Computed properties of Fr3K2AgP2 (R-3m)

Fr3K2AgP2 was derived from Fr3K2AgSb2 (R-3m; itself a constructed crystal) by replacing Sb by P.

The geometry is from r2SCAN (VASP, 450 eV cutoff) under symmetry constraints. Single-point runs followed with the hybrid HSE06 (VASP). Values from PBEsol (VASP) and the machine-learned potential PET-MAD-S 1.6 follow a separate relaxation.

Computing times, on virtual CPUs of a shared AMD EPYC server
Method | k-points | One run
r2SCAN (VASP) | 5×5×5 | 5 min on 2 CPUs
PBEsol (VASP) | 5×5×5 | 3.3 min on 1 CPU
CAM-B3LYP (VASP) | 3×3×3 | 3.9 min on 16 CPUs
HSE06 (VASP) | 3×3×3 | 3.2 min on 16 CPUs
PET-MAD-S 1.6 | n/a | under 1 s on 1 CPU
One run is the wall time to compute the 8-atom cell from scratch, at fixed geometry with those k-points, plus any analysis of its bands, orbitals and charges, which differs between methods.

The formation energy's elemental references include orthorhombic P.

data_Fr3K2AgP2
_symmetry_space_group_name_H-M 'R-3m'
_symmetry_Int_Tables_number 166
_cell_length_a 6.061
_cell_length_b 6.061
_cell_length_c 27.644
_cell_angle_alpha 90
_cell_angle_beta 90
_cell_angle_gamma 120
loop_
_atom_site_label
_atom_site_fract_x
_atom_site_fract_y
_atom_site_fract_z
K1 0 0 0.2867
Ag1 0 0 0.5
P1 0 0 0.4106
Fr1 0 0 0
Fr2 0 0 0.1359

Property | r2SCAN | HSE06 | PBEsol | PET-MAD-S 1.6
Band gap (eV) | 1.13 | 1.32 | 0.73 | n/a
Formation energy (eV/atom) | −0.311 | n/a | −0.199 | −0.286
Volume per atom (Å³) | 36.65 | n/a | 34.99 | 36.08
Bulk modulus (GPa) | 19 | n/a | 19 | 22
Harmonic-mean electron mass (m_e) | 0.188 | n/a | 0.160 | n/a
Harmonic-mean hole mass (m_e) | n/a | n/a | 1.00 | n/a

In r2SCAN the gap is indirect; the valence edge is mainly P p; the conduction edge is mainly Fr s and P s. CAM-B3LYP typically makes a semiconductor's gap 2.5 eV too wide. The hybrid CAM-B3LYP in the program VASP disagrees on the band gap, giving 3.77 eV.

At 0 K, PBEsol finds a vibration that is very soft or unstable.